Relaxed surfaces of Bi12PdWTa2O28 (P1)

Miller indices refer to the conventional cell with roughly a = 7.9 Å, b = 10.9 Å, c = 7.6 Å, alpha = 90.0°, beta = 90.0°, gamma = 90.6°. A slab's termination, or an adsorbate's site, needn't be the most stable one. Unless it was free, the lattice is the bulk crystal's, which may come from another functional.

A (011) slab (24 Bi, 56 O, 2 Pd, 4 Ta and 2 W atoms), relaxed in r2SCAN with the first 36 atoms held:
88
Lattice="7.9099 0 0 0.0674 13.2531 0 0 0 27.257" pbc="T T F"
Bi 5.919 9.945 11.586
Ta 0.035 0.036 11.734
Bi 2.069 3.447 11.749
Bi 7.549 6.611 11.682
W 3.897 6.699 11.738
Bi 2.147 9.964 11.67
Bi 4.353 0.11 11.811
Bi 5.767 3.421 11.873
O 6.302 1.217 12.176
O 7.888 4.598 12.203
O 1.155 1.495 12.318
O 4.052 10.968 12.533
O 2.535 7.454 12.701
O 5.343 7.486 12.754
O 3.96 5.096 12.894
O 0.097 12.633 13.593
O 6.8 10.074 13.664
O 4.033 0.392 13.938
O 1.686 10.223 13.852
O 2.437 3.221 14.273
O 5.475 3.254 14.315
O 7.864 6.725 14.272
Bi 1.926 1.149 14.721
Bi 6.016 1.208 14.85
Pd 3.928 4.475 14.818
Bi 3.602 11.02 14.762
Bi 0.352 4.598 14.859
Bi 5.956 7.809 14.86
Bi 1.843 7.873 14.942
Ta 7.877 11.11 14.855
O 2.354 5.668 15.284
O 3.896 8.915 15.263
O 5.232 5.863 15.46
O 0.12 2.049 15.751
O 1.598 11.898 15.815
O 6.549 11.959 15.883
O 7.581 2.595 7.255
O 5.27 7.475 8.16
O 2.417 7.715 8.295
O 0.121 11.143 8.429
O 3.949 4.365 8.497
Bi 1.964 5.573 8.529
O 2.077 1.589 8.562
Bi 5.934 5.57 8.621
Bi 4.124 2.233 8.697
Bi 0.449 8.999 8.667
Bi 6.101 12.043 8.743
Pd 3.954 8.804 8.758
Ta 0.198 2.328 8.912
Bi 2.023 12.37 8.875
O 2.456 10.131 9.147
O 5.539 10.069 9.153
O 0.075 6.424 9.492
O 4.097 12.869 9.459
O 1.179 3.781 9.697
O 7.845 0.54 9.758
O 6.442 2.955 9.77
O 2.81 5.849 10.502
O 4.038 8.325 10.685
O 5.565 5.836 10.753
O 0.147 9.183 10.761
O 3.877 2.33 10.858
O 1.554 12.114 11.099
O 6.469 12.054 11.058
O 7.942 9.538 15.989
O 2.901 1.072 16.584
O 4.02 3.863 16.658
O 5.481 1.334 16.984
O 0.169 4.686 17.016
O 1.165 7.554 17.02
O 6.076 7.922 17.215
O 4.1 11.131 17.176
Bi 5.228 5.379 17.67
Bi 7.888 2.366 17.857
Bi 2.027 12.256 17.914
Bi 5.953 12.444 17.933
W 3.787 2.105 18.012
Ta 7.853 8.955 17.968
Bi 4.445 9.106 17.956
O 0.063 0.129 18.063
O 3.571 6.567 18.144
Bi 1.475 5.986 18.382
O 1.199 10.29 18.381
O 2.079 2.701 18.451
O 6.321 10.11 18.522
O 4.818 3.303 18.891
O 3.946 0.698 19.071
O 0.201 7.673 19.292

A (011) slab (24 Bi, 56 O, 2 Pd, 4 Ta and 2 W atoms), relaxed in r2SCAN with the first 36 atoms held:
88
Lattice="7.9099 0 0 0.0674 13.2531 0 0 0 26.6296" pbc="T T F"
O 0.094 9.352 10.85
O 3.91 2.295 11.317
O 1.512 12.027 11.285
O 6.454 12.048 11.345
Bi 5.919 9.945 11.658
Bi 2.147 9.964 11.741
Ta 0.035 0.036 11.805
Bi 2.069 3.447 11.82
Bi 7.549 6.611 11.753
W 3.897 6.699 11.809
Bi 4.353 0.11 11.882
Bi 5.767 3.421 11.944
O 6.302 1.217 12.247
O 7.888 4.598 12.275
O 1.155 1.495 12.39
O 4.052 10.968 12.604
O 2.535 7.454 12.772
O 5.343 7.486 12.825
O 3.96 5.096 12.965
O 6.8 10.074 13.736
O 0.097 12.633 13.664
O 1.686 10.223 13.924
O 4.033 0.392 14.009
O 2.437 3.221 14.344
O 7.864 6.725 14.344
O 5.475 3.254 14.386
Bi 1.926 1.149 14.792
Bi 3.602 11.02 14.834
Bi 6.016 1.208 14.921
Pd 3.928 4.475 14.889
Bi 0.352 4.598 14.93
Bi 5.956 7.809 14.931
Ta 7.877 11.11 14.927
Bi 1.843 7.873 15.014
O 2.354 5.668 15.356
O 5.232 5.863 15.532
O 7.843 3.753 7.459
O 6.573 1.101 7.763
O 1.62 1.29 7.916
O 2.458 7.661 8.246
O 7.901 11.231 8.287
O 3.995 4.753 8.432
O 5.466 7.701 8.394
Ta 7.803 2.329 8.541
Bi 1.986 5.602 8.545
Bi 5.906 5.628 8.639
Bi 3.442 2.2 8.737
Bi 0.443 8.979 8.763
Bi 6.222 12.402 8.82
Pd 3.954 8.834 8.904
Bi 1.831 12.444 8.883
O 2.35 10.031 9.295
O 5.231 10.284 9.417
O 3.764 0.189 9.507
O 1.664 3.091 9.701
O 0.212 6.548 9.694
O 0.048 0.408 9.895
O 6.657 3.082 9.907
O 2.8 5.795 10.651
O 3.956 8.304 10.747
O 5.547 5.898 10.856
O 3.823 8.974 15.784
O 0.131 2.184 15.931
O 1.613 11.836 15.936
O 0.049 9.388 16.108
O 6.628 11.913 16.099
O 2.849 1.077 16.74
O 4.035 3.835 16.737
O 5.457 1.325 17.12
O 0.246 4.928 17.149
O 5.989 7.963 17.415
O 4.134 11.281 17.383
Bi 5.165 5.412 17.699
Bi 7.836 2.36 17.993
O 3.35 6.48 18.048
Ta 7.685 9.137 17.984
Bi 4.285 9.156 17.985
Bi 2.041 12.365 17.999
W 3.767 2.163 18.118
Bi 5.896 12.501 18.092
O 0.089 0.252 18.214
O 2.069 2.843 18.548
O 1.051 10.409 18.461
O 0.634 7.586 18.575
Bi 1.528 5.631 18.652
O 6.223 10.121 18.76
O 4.809 3.345 19.009
O 3.882 0.768 19.206

A (001) slab (24 Bi, 56 O, 2 Pd, 4 Ta and 2 W atoms), relaxed in r2SCAN with the first 35 atoms held:
88
Lattice="7.9099 0 0 0.036 10.8276 0 0 0 28.9054" pbc="T T F"
O 4.033 6.939 11.284
Bi 2.08 2.623 11.54
O 3.871 0.464 11.641
Bi 6.016 8.13 11.563
O 0.12 9.337 11.818
O 6.732 3.857 13.11
O 2.91 9.246 13.118
O 1.619 4.088 13.178
O 5.561 9.602 13.18
Bi 3.534 5.262 13.466
Ta 7.81 5.39 13.491
Bi 7.517 10.712 13.474
W 3.866 10.816 13.469
O 2.467 1.159 13.825
O 5.275 1.216 13.849
O 1.531 6.585 13.824
O 6.481 6.674 13.845
O 3.829 3.827 15.084
O 7.856 9.362 15.056
Bi 2.037 8.159 15.345
O 3.929 10.167 15.336
Bi 5.889 2.689 15.389
Bi 1.776 2.789 15.42
O 0.023 4.758 15.403
O 7.797 1.464 15.53
Bi 5.736 8.209 15.461
O 3.879 6.926 15.594
O 1.123 6.887 16.931
O 2.287 1.179 16.965
O 5.164 1.44 16.997
O 6.27 6.578 16.974
Bi 0.284 0.059 17.231
Ta 7.914 5.357 17.29
Bi 4.321 5.462 17.31
Pd 3.896 10.762 17.268
O 0.205 4.763 7.775
O 3.956 10.028 7.807
Bi 5.891 2.715 7.949
Bi 1.826 2.974 7.938
Bi 2.144 8.405 7.886
Bi 5.753 8.51 7.923
O 3.979 7.179 8.145
O 7.883 1.757 8.222
O 3.921 3.666 8.214
O 0.045 9.342 8.159
O 2.33 1.151 9.302
O 6.412 6.649 9.269
O 1.372 6.853 9.342
O 5.415 1.203 9.356
Ta 0.059 5.443 9.488
Bi 0.224 0.137 9.616
Bi 4.33 5.532 9.574
Pd 3.926 10.736 9.62
O 6.402 3.958 9.759
O 2.445 9.374 9.844
O 1.48 3.958 9.883
O 5.453 9.407 9.878
Bi 5.891 2.609 11.505
Bi 1.94 7.92 11.481
O 0.045 1.787 11.554
O 0.027 5.806 11.561
O 4.028 4.023 11.743
O 2.37 9.48 17.53
O 6.291 4.135 17.612
O 5.422 9.435 17.655
O 1.312 4.02 17.81
Bi 5.804 2.543 19.102
O 3.766 0.662 19.17
O 7.581 1.055 19.17
O 7.818 6.12 19.176
O 4.21 6.535 19.216
Bi 1.982 8.011 19.168
Bi 5.81 8.137 19.339
Bi 1.827 2.742 19.515
O 3.77 3.865 19.465
O 0.389 9.264 19.847
O 3.799 8.984 20.141
O 7.581 3.562 20.172
W 4.235 10.748 20.788
Ta 0.264 5.283 20.861
O 1.876 6.513 21.034
Bi 7.641 0.021 21.064
Bi 3.655 5.298 21.09
O 5.897 9.664 21.095
O 5.43 1.248 21.179
O 1.872 4.022 21.312
O 2.858 0.212 21.847
O 6.88 5.824 21.93

A (01-1) slab (24 Bi, 56 O, 2 Pd, 4 Ta and 2 W atoms), relaxed in r2SCAN with the first 36 atoms held:
88
Lattice="7.9099 0 0 0.0045 13.2114 0 0 0 27.0343" pbc="T T F"
O 5.196 5.415 11.268
O 7.852 1.922 11.353
O 2.318 5.184 11.392
O 3.984 8.751 11.707
O 1.531 12.154 11.945
O 6.481 12.238 11.911
Bi 2.033 1.104 12.282
Bi 5.731 1.212 12.348
Bi 0.316 4.421 12.254
Bi 5.851 7.514 12.348
Pd 3.892 4.34 12.356
Bi 2.08 7.599 12.358
Bi 3.534 10.866 12.414
Ta 7.81 10.984 12.361
O 0.026 6.553 12.632
O 6.732 9.512 12.932
O 1.619 9.74 12.855
O 3.874 0.24 13.195
O 5.439 3.453 13.333
O 2.401 3.403 13.35
O 3.871 5.892 13.684
O 1.119 0.978 14.311
O 0.023 11.568 14.288
O 6.266 0.75 14.525
O 3.829 10.624 14.564
O 0.084 4.395 14.954
O 2.467 7.717 15.069
O 5.275 7.778 15.057
Bi 4.317 0.031 15.442
Bi 5.98 3.262 15.44
Bi 1.776 9.968 15.435
Bi 1.89 3.121 15.452
Bi 7.481 6.473 15.516
W 3.83 6.555 15.453
Bi 5.889 9.869 15.468
Ta 0.004 13.145 15.486
O 3.938 1.312 7.67
O 7.869 7.172 8.049
O 1.308 9.754 8.239
O 6.269 9.676 8.532
O 2.667 3.456 8.932
O 7.733 13.021 8.909
O 3.873 6.52 9.001
O 5.423 3.276 9.103
Ta 7.903 8.662 9.058
W 3.82 2.087 9.207
Bi 1.868 5.631 9.211
Bi 1.757 11.662 9.2
Bi 7.373 2.014 9.286
Bi 5.846 5.422 9.254
Bi 4.355 8.74 9.345
Bi 6.085 11.934 9.573
O 5.511 0.941 9.938
O 2.753 0.796 10.038
O 3.607 10.862 10.002
O 7.836 4.64 10.124
O 1.331 7.795 10.337
O 6.263 7.852 10.294
O 0.058 10.542 10.455
O 3.915 2.651 11.362
O 5.537 5.386 15.792
O 2.763 5.088 16.12
O 4.075 2.089 16.294
O 7.848 8.882 16.372
O 6.333 12.327 16.535
O 7.858 1.618 16.638
O 1.34 12.334 16.638
O 3.848 6.933 17.308
O 5.197 9.91 17.495
O 2.286 9.71 17.629
O 7.625 6.296 17.658
O 3.86 13.041 17.867
O 1.936 3 17.967
Bi 2.533 5.526 18.421
Pd 3.882 8.665 18.431
Ta 0.199 1.913 18.52
Bi 3.678 1.905 18.529
Bi 0.357 8.696 18.486
Bi 5.961 11.837 18.626
Bi 2.029 11.913 18.663
O 0.01 10.936 18.802
O 4.428 4.687 18.862
O 6.846 0.605 19.002
O 7.3 3.433 19.063
O 1.712 0.857 19.303
Bi 6.195 5.774 19.272
O 2.358 7.642 19.251
O 5.436 7.76 19.291
